Relaxed structures from a DFT study of the reaction Si-H + NH3 → Si-NH2 + H2 of one molecule with one Si-H bond in hydrogenated amorphous silicon nitride (SiN:H) with 20% H (modelled as Si44N62H26)

They can include metastable forms, forms that only their symmetry keeps from distorting, and reference structures, such as a clean host or a free molecule. Many lattices were held, and may come from another functional. Learned potentials proposed many of the starting structures, and made any amorphous part.

A cell of the film with the gas or its products, at a minimum along the reaction's path (29 H, 63 N and 44 Si atoms), relaxed in r2SCAN+rVV10:
136
Lattice="11.0636 -0.2972 -0.3035 -0.2843 11.68 0.162 -0.305 0.1654 11.3436" pbc="T T T"
N 9.456 0.814 0.2
Si 3.029 8.002 0.395
N 4.715 8.62 0.406
N 6.422 4.643 0.607
N 1.137 0.319 0.726
N 6.589 0.014 0.839
N 1.535 5.136 0.769
Si 4.993 0.898 0.936
N 10.511 3.322 0.981
Si 1.091 3.524 1.012
Si 1.846 10.616 1.034
Si 6.887 3.002 1.147
H 10.053 4.218 1.09
H 5.659 5.024 1.173
Si 10.636 8.011 1.238
H 9.278 8.541 1.431
Si 9.706 1.941 1.493
N 3.449 11.43 1.493
H 7.182 9.023 1.658
H 9.103 10.444 1.887
N 2.471 7.364 2.003
N 0.666 9.589 2.012
N 5.624 2.182 2.075
N 10.758 6.536 2.118
Si 5.058 8.665 2.137
N 2.06 2.619 2.154
N 8.296 2.665 2.151
Si 1.273 6.086 2.187
Si 1.312 1.068 2.324
N 6.58 9.313 2.444
Si 6.918 11.006 2.508
N 8.581 11.016 2.549
N 10.812 1.135 2.605
H 7.826 5.302 2.558
H 5.08 7.257 2.616
H 3.88 4.187 3.244
N 3.83 9.408 3.207
Si 3.39 11.109 3.175
N 8.492 5.133 3.316
H 7.959 8.127 3.29
Si 9.945 0.009 3.518
Si 2.527 3.62 3.472
N 1.396 4.958 3.545
Si 9.626 6.409 3.468
N 1.71 11.458 3.502
Si 2.768 8.084 3.595
Si 5.951 1.642 3.722
Si 8.588 3.457 3.735
Si 0.717 10.043 3.659
N 6.868 0.156 3.81
N 8.812 7.868 3.8
N 4.392 0.666 3.87
N 10.42 10.257 4.184
H 3.403 7.066 4.459
N 1.364 8.663 4.463
N 7.32 2.709 4.614
N 10.145 3.37 4.616
N 10.67 6.137 4.797
Si 9.265 9.136 4.848
N 2.484 2.659 4.911
N 9.334 0.703 4.963
Si 0.339 4.915 4.961
Si 3.686 1.438 5.162
Si 7.803 -0.12 5.265
H 4.97 3.385 5.316
N 5.136 2.38 5.413
N 7.892 9.905 5.486
H 6.776 6.896 5.628
Si 0.434 7.818 5.694
H 7.141 9.226 5.703
Si 10.095 2.05 5.773
H 5.288 7.38 6.113
N 10.259 8.497 6.088
Si 6.731 2.254 6.191
N 6.286 7.5 6.292
N 1.361 4.746 6.352
Si 1.951 3.157 6.486
H -0.017 11.466 6.512
N 3.404 0.537 6.58
N 6.977 0.531 6.675
H 2.666 11.305 6.732
N 0.582 2.193 6.916
H 9.141 2.356 6.875
N 1.514 7.414 6.916
H 1.938 9.9 6.866
H 6.45 7.112 7.222
H 6.93 3.206 7.286
N 3.379 3.095 7.514
Si 10.266 9.463 7.513
N -0.158 11.34 7.515
Si 1.675 5.883 7.598
H 7.976 9.008 7.698
Si 1.82 8.807 7.845
Si 3.65 1.412 8.015
N 3.382 5.89 8.073
Si 0.671 1.046 8.224
H 4.888 9.618 8.242
Si 6.444 -0.039 8.35
N 8.721 9.385 8.279
Si 3.834 4.34 8.628
N 5.291 1.291 8.66
N 3.299 8.627 8.654
H 9.64 1.03 8.811
N 0.441 9.098 8.814
N 5.554 9.999 8.918
N 2.252 1.241 9.056
H -0.145 5.311 9.056
N 0.817 5.635 9.09
N 10.596 1.022 9.18
N 5.436 4.152 9.25
Si 3.761 7.081 9.256
H 3.298 9.355 9.381
N 7.436 11.606 9.718
N 5.41 7.052 9.806
Si 8.334 10.044 9.801
Si 5.479 2.519 9.92
H 7.577 5.585 9.924
N 2.893 4.131 10.028
Si 2.538 2.457 10.348
H 0.239 2.644 10.3
Si 6.144 5.438 10.258
Si 5.649 8.784 10.35
Si 0.164 9.313 10.447
Si 1.842 5.419 10.506
N 9.948 10.243 10.474
N 2.73 6.882 10.62
Si 10.505 0.226 10.744
N 7.295 9.031 10.786
N 4.128 2.014 10.949
N 6.864 2.405 10.907
N 10.519 7.705 10.943
N 1.007 2.831 10.962
H -0.392 7.036 10.985
Si 7.512 0.793 11.055
H 7.79 8.216 11.15
N 1.768 9.591 11.163

A cell of the film with the gas or its products, at a minimum along the reaction's path (29 H, 63 N and 44 Si atoms), relaxed in r2SCAN+rVV10:
136
Lattice="11.0636 -0.2972 -0.3035 -0.2843 11.68 0.162 -0.305 0.1654 11.3436" pbc="T T T"
N 9.386 0.985 0.153
Si 2.972 8.147 0.374
N 4.649 8.777 0.384
N 6.349 4.807 0.593
N 1.08 0.453 0.724
N 1.44 5.293 0.719
N 6.501 0.182 0.802
Si 4.894 1.065 0.928
N 10.437 3.494 0.994
Si 1.008 3.679 0.999
Si 1.781 10.753 1.024
Si 6.795 3.158 1.12
H 9.968 4.385 1.091
H 5.598 5.199 1.168
Si 10.554 8.181 1.226
H 9.197 8.711 1.426
Si 9.629 2.097 1.458
N 3.377 11.564 1.475
H 7.115 9.185 1.678
H 9.017 10.633 1.837
N 2.401 7.509 1.975
N 0.595 9.736 2
N 5.532 2.346 2.05
N 1.986 2.769 2.124
N 8.214 2.815 2.098
N 10.69 6.701 2.092
Si 4.983 8.823 2.116
Si 1.199 6.241 2.151
Si 1.239 1.215 2.311
N 6.492 9.492 2.441
H 7.759 5.479 2.489
Si 6.828 11.191 2.472
N 8.493 11.189 2.512
N 10.732 1.284 2.578
H 5.022 7.413 2.587
H 3.811 4.332 3.218
N 8.432 5.298 3.239
N 3.749 9.549 3.189
Si 3.31 11.251 3.16
H 7.884 8.271 3.262
Si 2.459 3.768 3.444
Si 9.553 6.568 3.434
Si 9.852 0.168 3.491
N 1.333 5.114 3.506
N 1.63 11.606 3.49
Si 2.687 8.227 3.574
Si 0.635 10.2 3.643
Si 5.859 1.841 3.715
Si 8.509 3.629 3.659
N 6.78 0.34 3.772
N 4.314 0.8 3.841
N 8.733 8.024 3.78
N 10.33 10.417 4.162
H 3.311 7.205 4.437
N 1.282 8.818 4.443
N 7.247 2.911 4.544
N 10.078 3.532 4.543
N 10.592 6.286 4.767
Si 9.181 9.293 4.826
N 9.233 0.867 4.937
N 2.394 2.795 4.873
Si 0.276 5.071 4.915
Si 3.636 1.602 5.128
Si 7.673 0.065 5.23
N 5.09 2.533 5.304
H 4.933 3.542 5.261
H 6.952 9.475 5.294
N 7.775 10.065 5.436
Si 10.002 2.23 5.697
Si 0.354 7.968 5.662
N 10.176 8.649 6.062
Si 6.781 2.507 6.189
N 1.287 4.886 6.317
Si 1.859 3.289 6.442
N 3.321 0.697 6.544
H 0.01 11.569 6.476
N 6.815 0.703 6.632
H 2.665 11.431 6.676
N 8.732 2.815 6.845
H 1.89 10.03 6.85
N 0.456 2.345 6.884
H 8.813 3.836 6.893
N 1.425 7.556 6.888
H 9.376 0.207 7.211
H 6.401 3.469 7.229
H 8.718 0.471 7.423
N 3.303 3.227 7.453
Si 10.235 9.589 7.498
N -0.106 11.434 7.481
Si 1.606 6.027 7.561
H 7.94 9.241 7.64
H 8.845 2.5 7.812
Si 1.762 8.938 7.823
Si 3.574 1.559 7.979
N 3.315 6.033 8.029
Si 0.621 1.182 8.189
H 4.784 9.771 8.23
Si 6.333 0.121 8.318
N 8.686 9.547 8.259
Si 3.721 4.475 8.577
N 3.231 8.761 8.64
N 5.179 1.425 8.682
H 9.608 0.929 8.776
N 0.376 9.191 8.808
N 5.474 10.146 8.884
N 2.177 1.391 9.021
N 10.542 1.134 9.135
N 0.7 5.838 9.05
H -0.078 6.497 9.094
Si 3.703 7.214 9.226
N 5.284 4.304 9.279
H 3.206 9.475 9.38
N 7.634 0.084 9.519
N 5.342 7.202 9.79
Si 8.272 10.207 9.781
Si 5.355 2.668 9.92
N 2.664 4.257 9.899
H 7.482 5.686 9.877
H 0.203 3.082 10.222
Si 6.053 5.586 10.239
Si 2.41 2.591 10.32
Si 5.58 8.936 10.32
Si 0.088 9.465 10.438
Si 1.735 5.606 10.455
N 9.886 10.408 10.463
N 2.686 7.019 10.608
Si 10.472 0.414 10.722
H 10.596 6.885 10.756
N 7.227 9.192 10.754
N 6.762 2.564 10.875
N 10.411 7.865 10.928
Si 7.432 0.959 11.018
N 3.998 2.198 10.953
N 0.865 2.907 10.98
H 7.723 8.377 11.118
N 1.694 9.728 11.147

A cell of the film after the reaction, with the volatile product taken out (27 H, 63 N and 44 Si atoms), relaxed in r2SCAN+rVV10:
134
Lattice="11.0636 -0.2972 -0.3035 -0.2843 11.68 0.162 -0.305 0.1654 11.3436" pbc="T T T"
N 9.388 1.008 0.157
Si 2.97 8.153 0.369
N 4.649 8.778 0.385
N 6.345 4.813 0.606
N 1.09 0.464 0.709
N 1.43 5.282 0.702
N 6.498 0.189 0.828
Si 4.888 1.07 0.943
N 10.427 3.503 1.005
Si 0.991 3.67 0.982
Si 1.784 10.758 1.015
Si 6.788 3.162 1.135
H 9.974 4.396 1.148
H 5.604 5.214 1.188
Si 10.558 8.191 1.219
H 9.206 8.726 1.431
Si 9.625 2.102 1.471
N 3.376 11.561 1.48
H 7.113 9.197 1.69
H 9.012 10.662 1.827
N 2.398 7.505 1.964
N 0.606 9.741 1.994
N 5.531 2.349 2.072
N 1.98 2.767 2.101
N 8.208 2.816 2.112
Si 1.197 6.235 2.136
N 10.691 6.703 2.078
Si 4.981 8.823 2.119
Si 1.238 1.212 2.306
H 7.78 5.467 2.469
N 6.488 9.497 2.454
Si 6.826 11.196 2.497
N 8.49 11.203 2.515
N 10.734 1.284 2.584
H 5.023 7.412 2.587
H 3.812 4.339 3.171
N 8.442 5.296 3.23
N 3.743 9.543 3.189
Si 3.309 11.247 3.164
H 7.88 8.257 3.256
Si 2.469 3.769 3.419
Si 9.56 6.567 3.425
Si 9.859 0.162 3.497
N 1.334 5.11 3.492
N 1.629 11.611 3.494
Si 2.681 8.22 3.568
Si 0.64 10.199 3.638
Si 5.878 1.834 3.74
Si 8.515 3.633 3.671
N 6.799 0.338 3.811
N 4.325 0.789 3.843
N 8.733 8.016 3.77
N 10.328 10.403 4.15
H 3.302 7.194 4.428
N 1.28 8.816 4.44
N 10.085 3.535 4.549
N 7.27 2.909 4.569
N 10.599 6.288 4.758
Si 9.179 9.281 4.817
N 2.432 2.808 4.859
Si 0.286 5.075 4.908
N 9.264 0.848 4.966
Si 3.654 1.594 5.13
H 6.944 9.483 5.228
Si 7.711 0.052 5.265
N 5.124 2.494 5.34
H 4.974 3.505 5.316
N 7.773 10.046 5.425
Si 10.027 2.226 5.692
Si 0.349 7.974 5.664
N 10.167 8.65 6.063
Si 6.845 2.494 6.222
N 1.306 4.898 6.303
Si 1.885 3.301 6.425
H -0.033 11.58 6.436
N 3.321 0.69 6.543
N 6.928 0.692 6.692
H 2.626 11.441 6.675
H 1.867 10.047 6.846
N 0.485 2.362 6.859
N 8.77 2.758 6.876
N 1.417 7.568 6.895
H 8.897 3.765 7.027
H 6.44 3.455 7.255
N -0.19 11.477 7.438
N 3.309 3.224 7.456
Si 10.204 9.626 7.483
Si 1.605 6.035 7.555
H 7.906 9.291 7.645
H 8.876 2.343 7.808
Si 1.745 8.958 7.824
Si 3.569 1.552 7.981
N 3.306 6.029 8.039
Si 0.594 1.19 8.154
H 4.798 9.776 8.232
Si 6.36 0.12 8.337
N 8.66 9.606 8.251
Si 3.704 4.469 8.589
N 3.22 8.769 8.632
H 9.586 0.752 8.685
N 5.177 1.416 8.686
N 0.358 9.241 8.796
N 5.483 10.145 8.894
N 2.153 1.382 9.007
N 0.688 5.845 9.041
N 10.468 1.119 9.061
H -0.086 6.508 9.082
Si 3.699 7.223 9.221
N 5.26 4.302 9.301
H 3.217 9.489 9.367
N 7.634 0.086 9.55
N 5.336 7.204 9.792
Si 8.273 10.22 9.8
Si 5.336 2.661 9.93
N 2.623 4.239 9.896
H 7.468 5.677 9.877
H 0.219 3.237 10.175
Si 6.04 5.584 10.249
Si 2.375 2.569 10.316
Si 5.585 8.935 10.325
Si 1.726 5.616 10.444
Si 0.08 9.495 10.432
N 9.887 10.438 10.469
N 2.681 7.023 10.602
Si 10.476 0.47 10.695
H 10.584 6.908 10.734
N 7.231 9.187 10.763
N 6.741 2.565 10.891
N 0.788 2.875 10.946
N 10.405 7.887 10.916
Si 7.43 0.967 11.041
N 3.971 2.189 10.96
H 7.728 8.371 11.122
N 1.694 9.734 11.138

A cell of the film after the gas was taken out (26 H, 62 N and 44 Si atoms), relaxed in r2SCAN+rVV10:
132
Lattice="11.0636 -0.2972 -0.3035 -0.2843 11.68 0.162 -0.305 0.1654 11.3436" pbc="T T T"
N 9.458 0.813 0.2
Si 3.031 8 0.402
N 4.715 8.626 0.41
N 6.425 4.641 0.612
N 1.137 0.316 0.732
N 6.588 0.012 0.836
N 1.535 5.135 0.775
Si 4.992 0.897 0.939
N 10.51 3.32 0.985
Si 1.09 3.523 1.017
Si 1.847 10.614 1.039
H 10.054 4.215 1.11
Si 6.888 3.001 1.15
H 5.665 5.025 1.18
Si 10.637 8.01 1.241
H 9.28 8.542 1.433
Si 9.706 1.937 1.496
N 3.449 11.429 1.499
H 7.188 9.008 1.689
H 9.103 10.449 1.877
N 2.472 7.365 2.009
N 0.668 9.587 2.016
N 5.625 2.179 2.078
N 10.76 6.536 2.122
Si 5.054 8.665 2.139
N 2.058 2.616 2.16
N 8.296 2.655 2.155
Si 1.274 6.086 2.192
Si 1.311 1.065 2.33
H 7.843 5.288 2.542
N 6.574 9.315 2.459
Si 6.917 11.009 2.501
N 8.58 11.014 2.545
N 10.809 1.13 2.611
H 5.08 7.257 2.615
H 3.878 4.187 3.244
N 3.83 9.408 3.216
Si 3.389 11.108 3.182
N 8.505 5.121 3.304
H 7.961 8.106 3.281
Si 9.944 -0.001 3.519
Si 2.526 3.62 3.476
Si 9.628 6.4 3.471
N 1.71 11.456 3.509
N 1.394 4.956 3.55
Si 2.771 8.079 3.605
Si 5.951 1.641 3.724
Si 8.591 3.451 3.736
Si 0.719 10.039 3.662
N 6.866 0.15 3.809
N 8.811 7.859 3.797
N 4.392 0.666 3.876
N 10.417 10.247 4.181
H 3.404 7.061 4.466
N 1.364 8.661 4.469
N 7.328 2.696 4.615
N 10.146 3.363 4.621
N 10.669 6.135 4.802
Si 9.264 9.124 4.842
N 2.485 2.661 4.916
N 9.342 0.683 4.977
Si 0.339 4.913 4.968
Si 3.689 1.442 5.167
Si 7.801 -0.112 5.262
H 4.978 3.39 5.314
H 7.027 9.315 5.261
N 5.139 2.384 5.413
N 7.854 9.884 5.446
Si 0.433 7.817 5.699
Si 10.098 2.045 5.779
N 10.256 8.504 6.09
Si 6.734 2.255 6.194
N 1.36 4.747 6.359
Si 1.953 3.16 6.491
H 0.014 11.464 6.511
N 3.409 0.539 6.585
N 6.978 0.53 6.676
H 2.672 11.307 6.736
N 0.585 2.194 6.92
H 9.142 2.345 6.879
N 1.509 7.414 6.924
H 1.947 9.896 6.87
H 6.934 3.208 7.287
N 3.381 3.096 7.519
Si 10.28 9.469 7.516
N -0.135 11.34 7.512
Si 1.675 5.883 7.606
H 7.988 9.061 7.667
Si 1.825 8.805 7.851
Si 3.652 1.415 8.02
N 3.379 5.89 8.083
Si 0.678 1.047 8.226
N 8.727 9.418 8.265
H 4.848 9.641 8.271
Si 6.443 -0.038 8.353
Si 3.834 4.342 8.634
N 5.293 1.295 8.662
N 3.296 8.63 8.674
H 9.643 1.025 8.809
N 0.444 9.098 8.819
N 5.549 10.003 8.92
N 2.255 1.241 9.061
H -0.152 5.33 9.065
N 0.816 5.635 9.098
N 10.599 1.017 9.179
N 5.435 4.153 9.258
Si 3.765 7.08 9.263
H 3.264 9.34 9.419
N 7.722 -0.071 9.555
N 5.407 7.052 9.824
Si 8.337 10.05 9.798
Si 5.48 2.522 9.925
H 7.58 5.584 9.932
N 2.89 4.129 10.033
H 0.24 2.651 10.301
Si 6.147 5.442 10.261
Si 2.538 2.457 10.353
Si 5.65 8.783 10.351
Si 1.842 5.42 10.512
Si 0.165 9.312 10.452
N 9.95 10.242 10.477
N 2.732 6.88 10.628
Si 10.509 0.226 10.746
N 7.299 9.034 10.78
N 6.865 2.405 10.911
N 10.518 7.704 10.947
N 4.128 2.013 10.952
N 1.005 2.825 10.97
H -0.392 7.035 10.99
Si 7.514 0.795 11.054
H 7.796 8.216 11.138
N 1.769 9.589 11.168

A cell of the film with the gas or its products, at a minimum along the reaction's path (29 H, 63 N and 44 Si atoms), relaxed in r2SCAN+rVV10:
136
Lattice="11.0636 -0.2972 -0.3035 -0.2843 11.68 0.162 -0.305 0.1654 11.3436" pbc="T T T"
N 9.328 0.862 0.217
Si 2.909 8.029 0.429
N 4.589 8.658 0.44
N 6.29 4.682 0.649
N 1.008 0.334 0.76
N 1.38 5.172 0.777
N 6.448 0.053 0.869
Si 4.847 0.942 0.976
N 10.377 3.365 1.042
Si 0.948 3.555 1.04
H 9.907 4.257 1.118
Si 1.717 10.638 1.066
Si 6.75 3.037 1.186
H 5.522 5.058 1.211
Si 10.496 8.054 1.279
Si 9.572 1.972 1.524
H 9.143 8.591 1.481
N 3.317 11.453 1.523
H 7.059 9.051 1.729
H 8.964 10.517 1.884
N 2.338 7.388 2.03
N 0.543 9.611 2.047
N 5.487 2.22 2.114
N 10.622 6.57 2.147
N 1.922 2.646 2.169
N 8.161 2.692 2.181
Si 1.136 6.114 2.21
Si 4.923 8.704 2.168
Si 1.177 1.094 2.35
N 6.44 9.357 2.496
Si 6.778 11.055 2.536
N 10.678 1.16 2.634
H 7.709 5.316 2.573
H 4.955 7.292 2.644
N 8.441 11.063 2.567
H 3.744 4.214 3.208
N 3.692 9.435 3.24
Si 3.252 11.14 3.208
N 8.363 5.155 3.345
H 7.824 8.132 3.311
Si 9.809 0.034 3.546
Si 2.404 3.649 3.483
Si 9.495 6.429 3.499
N 1.573 11.487 3.535
N 1.27 4.988 3.564
Si 2.625 8.114 3.621
Si 0.584 10.074 3.689
N 6.734 0.191 3.847
Si 5.814 1.684 3.768
Si 8.469 3.479 3.765
N 8.67 7.882 3.835
N 4.259 0.69 3.894
N 10.276 10.274 4.2
H 3.248 7.097 4.488
N 1.228 8.696 4.497
N 10.029 3.395 4.638
H 4.919 5.766 4.581
N 7.226 2.723 4.654
N 10.543 6.162 4.826
N 2.365 2.692 4.921
Si 9.127 9.154 4.871
N 9.218 0.713 5.008
Si 0.221 4.942 4.986
Si 3.578 1.485 5.187
Si 7.672 -0.073 5.296
H 6.888 9.36 5.27
N 5.028 2.416 5.406
H 4.926 3.469 5.361
N 5.23 5.312 5.44
H 6.239 5.459 5.491
N 7.719 9.918 5.475
Si 0.297 7.848 5.722
Si 9.974 2.081 5.802
N 10.119 8.531 6.118
Si 6.599 2.288 6.218
H 4.792 5.822 6.209
N 1.257 4.777 6.367
Si 1.835 3.183 6.496
H -0.093 11.475 6.523
N 3.286 0.571 6.6
N 6.855 0.562 6.716
H 2.567 11.331 6.736
N 0.466 2.22 6.926
H 9.024 2.389 6.903
N 1.371 7.443 6.949
H 1.812 9.926 6.91
H 6.785 3.234 7.321
N 3.26 3.11 7.525
Si 10.148 9.502 7.542
N -0.248 11.358 7.524
Si 1.555 5.91 7.617
H 7.851 9.141 7.683
Si 1.688 8.831 7.883
Si 3.519 1.437 8.04
N 3.268 5.919 8.088
Si 0.545 1.076 8.236
N 8.597 9.463 8.293
H 4.72 9.671 8.295
Si 6.312 -0.003 8.385
Si 3.687 4.359 8.64
N 5.151 1.318 8.706
N 3.162 8.65 8.699
H 9.504 1 8.798
N 0.3 9.107 8.852
N 5.418 10.032 8.948
N 2.118 1.262 9.079
N 0.67 5.694 9.106
H -0.21 6.205 9.139
N 10.457 1.038 9.172
N 5.267 4.185 9.31
Si 3.642 7.104 9.288
H 3.142 9.365 9.439
N 7.585 -0.038 9.591
N 5.284 7.085 9.845
Si 8.21 10.091 9.832
Si 5.325 2.551 9.964
N 2.663 4.148 9.984
H 7.439 5.592 9.953
H 0.129 2.869 10.27
Si 6.008 5.47 10.295
Si 2.371 2.475 10.369
Si 5.526 8.817 10.376
Si 1.69 5.475 10.518
Si 0.024 9.347 10.486
N 9.822 10.285 10.51
N 2.628 6.9 10.667
Si 10.392 0.29 10.756
H 10.555 6.767 10.799
N 7.172 9.067 10.809
N 6.714 2.441 10.944
N 3.965 2.067 10.992
N 0.83 2.807 11.014
N 10.355 7.743 10.979
Si 7.379 0.835 11.085
H 7.669 8.247 11.161
N 1.635 9.609 11.194

A cell of the film with the gas or its products, at a minimum along the reaction's path (29 H, 63 N and 44 Si atoms), relaxed in r2SCAN+rVV10:
136
Lattice="11.0636 -0.2972 -0.3035 -0.2843 11.68 0.162 -0.305 0.1654 11.3436" pbc="T T T"
N 9.257 0.95 0.105
Si 2.824 8.072 0.347
N 4.5 8.712 0.353
N 6.182 4.736 0.603
N 0.953 0.378 0.669
N 1.282 5.214 0.681
N 6.367 0.098 0.763
Si 4.757 0.973 0.891
H 9.808 4.274 0.882
Si 0.871 3.597 0.973
Si 1.641 10.671 0.981
Si 6.653 3.081 1.105
N 10.328 3.431 1.087
H 5.427 5.106 1.188
Si 10.412 8.105 1.196
Si 9.498 2.019 1.443
H 9.062 8.644 1.404
N 3.241 11.48 1.449
H 6.979 9.075 1.624
H 8.891 10.563 1.752
N 2.255 7.426 1.945
N 5.394 2.251 2.024
N 0.468 9.656 1.961
N 1.857 2.687 2.084
N 8.071 2.729 2.07
Si 1.045 6.157 2.123
N 10.538 6.62 2.061
Si 4.844 8.738 2.081
Si 1.111 1.129 2.266
N 6.366 9.388 2.392
Si 6.704 11.083 2.422
N 8.367 11.105 2.437
N 10.606 1.187 2.539
H 7.592 5.373 2.516
H 4.874 7.325 2.546
H 3.678 4.272 3.146
Si 3.18 11.166 3.134
H 7.728 8.164 3.228
N 3.618 9.465 3.163
N 8.28 5.191 3.252
Si 9.726 0.057 3.435
Si 2.333 3.7 3.398
Si 9.404 6.467 3.41
N 1.199 5.035 3.482
Si 2.555 8.138 3.545
N 1.501 11.526 3.463
Si 0.509 10.109 3.605
N 6.656 0.208 3.736
Si 5.751 1.705 3.661
Si 8.385 3.517 3.651
N 8.576 7.918 3.748
N 4.193 0.721 3.819
N 10.188 10.299 4.1
H 3.184 7.116 4.403
N 1.151 8.73 4.411
N 7.133 2.732 4.508
N 9.939 3.431 4.544
N 10.457 6.201 4.736
N 2.301 2.74 4.832
Si 9.035 9.19 4.781
N 9.134 0.744 4.89
Si 0.133 4.98 4.895
Si 3.499 1.516 5.101
Si 7.586 -0.025 5.197
H 4.773 3.468 5.245
H 6.802 9.401 5.208
N 4.942 2.463 5.34
N 7.634 9.965 5.391
Si 0.21 7.888 5.631
Si 9.906 2.097 5.69
N 10.029 8.568 6.028
Si 6.546 2.385 6.104
N 1.163 4.817 6.287
Si 1.755 3.228 6.402
H -0.163 11.496 6.407
N 3.212 0.613 6.519
N 6.765 0.644 6.61
H 2.481 11.378 6.662
N 0.403 2.245 6.808
H 8.984 2.363 6.809
H 1.73 9.974 6.819
N 1.282 7.493 6.862
H 7.679 4.231 6.969
N 6.892 3.627 7.167
N 3.177 3.162 7.437
Si 10.061 9.546 7.446
N -0.327 11.393 7.408
Si 1.466 5.963 7.528
H 7.764 9.199 7.605
Si 1.601 8.882 7.794
Si 3.433 1.49 7.954
H 6.346 3.922 7.972
N 3.17 5.965 8.011
Si 0.461 1.109 8.123
N 8.515 9.522 8.209
H 4.616 9.752 8.213
Si 6.231 0.072 8.287
N 5.065 1.394 8.62
Si 3.558 4.408 8.567
N 3.07 8.702 8.619
H 9.423 1.015 8.683
N 0.211 9.157 8.764
N 5.322 10.109 8.86
N 2.028 1.301 8.983
N 0.56 5.787 9.018
N 10.378 1.064 9.05
H 9.467 4.044 9.122
H -0.216 6.448 9.058
Si 3.553 7.155 9.2
N 5.114 4.246 9.297
H 8.899 3.681 9.447
H 3.034 9.407 9.369
N 7.505 0.03 9.493
Si 8.133 10.16 9.745
N 5.191 7.146 9.771
Si 5.199 2.593 9.91
N 2.495 4.172 9.877
H 7.308 5.62 9.891
H 0.052 3.06 10.173
Si 2.241 2.498 10.285
Si 5.882 5.538 10.261
Si 5.434 8.888 10.288
Si 1.584 5.539 10.425
Si -0.068 9.407 10.4
N 9.742 10.353 10.433
N 2.547 6.941 10.585
Si 10.336 0.375 10.654
H 10.444 6.822 10.71
N 7.085 9.135 10.713
N 3.84 2.105 10.92
N 6.607 2.499 10.859
N 0.685 2.822 10.942
N 10.261 7.801 10.892
Si 7.301 0.9 10.989
H 7.581 8.314 11.062
N 1.55 9.649 11.104

A cell of the film after the reaction, with the volatile product taken out (27 H, 63 N and 44 Si atoms), relaxed in r2SCAN+rVV10:
134
Lattice="11.0636 -0.2972 -0.3035 -0.2843 11.68 0.162 -0.305 0.1654 11.3436" pbc="T T T"
N 9.253 0.929 0.107
Si 2.824 8.074 0.346
N 4.501 8.711 0.353
N 6.195 4.735 0.598
N 0.95 0.379 0.665
N 1.293 5.217 0.69
N 6.367 0.093 0.764
Si 4.761 0.972 0.89
N 10.29 3.428 0.967
Si 0.858 3.604 0.962
Si 1.641 10.674 0.979
Si 6.661 3.08 1.103
H 9.835 4.318 1.121
H 5.445 5.112 1.184
Si 10.414 8.105 1.194
Si 9.494 2.021 1.423
H 9.062 8.642 1.401
N 3.241 11.482 1.447
H 6.978 9.075 1.627
H 8.89 10.558 1.756
N 2.257 7.432 1.947
N 5.4 2.253 2.023
N 0.466 9.659 1.96
N 1.847 2.693 2.078
N 8.078 2.728 2.076
Si 1.052 6.163 2.123
N 10.54 6.621 2.06
Si 4.843 8.739 2.081
Si 1.105 1.134 2.259
N 6.364 9.388 2.394
Si 6.703 11.083 2.425
N 8.366 11.099 2.443
N 10.6 1.197 2.53
H 7.618 5.363 2.49
H 4.87 7.327 2.548
H 3.668 4.28 3.142
Si 3.179 11.172 3.131
N 8.295 5.187 3.238
H 7.731 8.168 3.227
N 3.618 9.47 3.164
Si 9.725 0.064 3.431
Si 2.326 3.7 3.392
Si 9.408 6.472 3.41
N 1.184 5.03 3.475
Si 2.555 8.145 3.547
N 1.499 11.532 3.458
Si 0.509 10.114 3.604
N 6.655 0.211 3.736
Si 5.751 1.708 3.661
Si 8.385 3.513 3.656
N 8.579 7.921 3.748
N 4.191 0.726 3.817
N 10.19 10.308 4.101
H 3.182 7.12 4.405
N 1.151 8.735 4.412
N 7.129 2.739 4.513
N 9.939 3.432 4.547
N 10.457 6.204 4.737
N 2.301 2.743 4.83
Si 9.038 9.196 4.78
N 9.133 0.749 4.887
Si 0.13 4.982 4.897
Si 3.497 1.518 5.1
Si 7.587 -0.023 5.197
H 4.771 3.468 5.248
H 6.804 9.403 5.207
N 4.94 2.463 5.344
N 7.635 9.968 5.391
Si 0.212 7.892 5.633
Si 9.908 2.097 5.692
N 10.032 8.573 6.026
Si 6.544 2.383 6.109
N 1.164 4.82 6.284
Si 1.756 3.23 6.401
H -0.164 11.501 6.413
N 3.209 0.614 6.518
N 6.765 0.643 6.609
H 2.475 11.382 6.661
N 0.405 2.245 6.807
H 8.99 2.363 6.813
H 1.731 9.971 6.818
H 7.641 4.265 6.927
N 1.28 7.491 6.864
N 6.915 3.608 7.185
N 3.175 3.164 7.439
Si 10.062 9.547 7.447
N -0.331 11.398 7.414
Si 1.46 5.96 7.533
H 7.765 9.192 7.602
Si 1.603 8.88 7.795
Si 3.432 1.491 7.954
H 6.354 3.916 7.975
N 3.165 5.962 8.017
Si 0.459 1.115 8.127
N 8.515 9.516 8.207
H 4.617 9.747 8.211
Si 6.23 0.069 8.286
N 5.066 1.393 8.617
Si 3.56 4.407 8.572
N 3.072 8.7 8.619
H 9.417 1.023 8.682
N 0.213 9.158 8.763
N 5.323 10.105 8.858
N 2.027 1.303 8.985
N 0.56 5.763 9.021
N 10.371 1.079 9.052
H -0.271 6.35 9.057
Si 3.552 7.154 9.202
N 5.12 4.243 9.293
H 3.039 9.408 9.366
N 7.503 0.025 9.49
Si 8.132 10.156 9.742
N 5.192 7.142 9.77
Si 5.204 2.591 9.909
N 2.509 4.173 9.891
H 7.318 5.611 9.877
H 0.058 3.059 10.169
Si 2.247 2.498 10.29
Si 5.892 5.533 10.255
Si 5.435 8.884 10.287
Si 1.586 5.535 10.429
Si -0.065 9.405 10.397
N 9.744 10.352 10.423
Si 10.332 0.371 10.65
N 2.543 6.943 10.585
H 10.439 6.821 10.706
N 7.086 9.132 10.713
N 3.846 2.1 10.919
N 6.609 2.493 10.861
N 0.689 2.823 10.939
N 10.266 7.801 10.892
Si 7.3 0.894 10.986
H 7.582 8.31 11.062
N 1.551 9.651 11.104
